Relaxed surfaces of V3GaN (Cmcm)

Miller indices refer to the conventional cell with roughly a = 2.9 Å, b = 10.0 Å, c = 7.8 Å. A slab's termination, or an adsorbate's site, needn't be the most stable one. Unless it was free, the lattice is the bulk crystal's, which may come from another functional.

A (130) slab (10 Ga, 10 N and 30 V atoms), relaxed in PBEsol:
50
Lattice="6.6975 0 0 0 7.8218 0 0 0 24.4122" pbc="T T F"
Ga 2.024 5.866 7.131
N 4.873 0.039 7.707
N 4.873 3.872 7.707
V 0.045 4.311 7.804
V 4.6 5.866 7.828
V 0.045 7.421 7.804
Ga 1.035 1.955 7.888
V 2.991 0.33 8.071
V 2.991 3.581 8.071
V 5.202 1.955 8.194
V 2.471 5.866 9.687
Ga 6.636 5.866 9.682
V 4.727 4.198 9.77
V 4.727 7.535 9.77
N 2.786 3.916 9.955
N 2.786 7.816 9.955
V 3.061 1.955 10.129
V 0.862 0.367 10.154
V 0.862 3.543 10.154
Ga 5.622 1.955 10.631
Ga 4.816 5.866 11.764
V 2.83 4.206 11.88
V 2.83 7.527 11.88
V 0.723 5.866 12.043
N 0.948 0 12.206
N 0.948 3.911 12.206
V 1.172 1.955 12.369
V 5.763 0.295 12.533
V 5.763 3.616 12.533
Ga 3.777 1.955 12.648
Ga 2.971 5.866 13.781
V 1.033 4.278 14.258
V 5.532 5.866 14.283
V 1.033 7.454 14.258
N 5.807 0.006 14.458
N 5.807 3.905 14.458
V 3.865 0.287 14.642
V 3.865 3.624 14.642
Ga 1.957 1.955 14.73
V 6.121 1.955 14.726
V 3.391 5.866 16.218
V 5.601 4.241 16.341
V 5.601 7.492 16.341
Ga 0.861 5.866 16.524
V 1.85 0.401 16.608
V 3.993 1.955 16.584
V 1.85 3.51 16.608
N 3.72 3.95 16.705
N 3.72 7.783 16.705
Ga 6.569 1.955 17.281

A (001) slab (4 Ga, 4 N and 12 V atoms), relaxed in PBEsol with the first 7 atoms held:
20
Lattice="2.9254 0 0 1.4627 5.0598 0 0 0 28.5716" pbc="T T F"
N 0 0 11.514
V 1.463 1.275 11.838
Ga 2.925 2.601 13.47
V 1.463 4.726 13.47
V 1.463 1.275 15.102
N 0 0 15.425
V 2.925 3.785 15.749
N 1.463 4.956 7.448
V 1.463 1.167 7.465
V 2.925 3.703 7.917
V 2.925 0.273 9.524
Ga 1.463 2.448 9.597
V 2.925 3.791 11.199
V 2.925 0.353 17.396
Ga 1.463 2.466 17.385
V 2.925 3.725 19.069
N 1.463 5.055 19.305
V 1.462 1.302 19.69
V 1.462 4.415 21.098
Ga 2.925 2.392 21.554

A (131) slab (10 Ga, 10 N and 30 V atoms), relaxed in PBEsol with the first 20 atoms held:
50
Lattice="6.6975 0 0 1.9166 8.128 0 0 0 24.799" pbc="T T F"
V 7.897 7.547 10.496
V 0.953 1.745 10.646
N 5.728 1.36 10.818
Ga 3.764 7.468 10.773
Ga 2.912 3.379 10.862
V 3.807 0.975 10.989
V 5.476 3.301 11.139
V 7.65 4.885 11.534
N 5.728 5.123 11.881
V 3.807 5.361 12.228
V 5.981 6.946 12.623
V 5.733 1.144 12.773
N 3.812 0.759 12.944
Ga 1.847 6.868 12.9
Ga 0.996 2.778 12.989
V 1.89 0.374 13.116
V 3.56 2.7 13.265
V 5.733 4.284 13.66
N 3.812 4.522 14.008
V 1.89 4.761 14.355
V 4.67 6.088 7.688
N 2.893 6.525 7.652
V 7.811 6.797 8.164
Ga 3.849 0.109 8.252
V 1.332 0.102 8.532
N 0.958 1.998 8.537
Ga 4.881 3.818 8.601
V 2.823 2.34 8.69
V 5.825 1.495 8.897
V 7.385 3.824 9.136
V 2.888 5.419 9.333
N 7.622 5.71 9.731
V 5.671 5.945 9.968
V 4.106 6.333 14.799
Ga 6.65 6.277 14.929
N 1.901 0.176 15.044
V 3.844 0.539 14.964
Ga 5.752 2.233 15.006
V 8.549 7.985 15.265
V 1.634 2.134 15.511
V 3.756 3.619 15.783
N 1.87 3.91 16.259
V 6.685 4.205 16.274
V 2.073 5.785 16.688
V 3.684 7.88 16.902
V 6.536 7.289 17.136
V 6.116 1.29 17.169
Ga 4.673 5.51 17.299
Ga 3.579 1.517 17.403
N 8.467 7.581 17.357
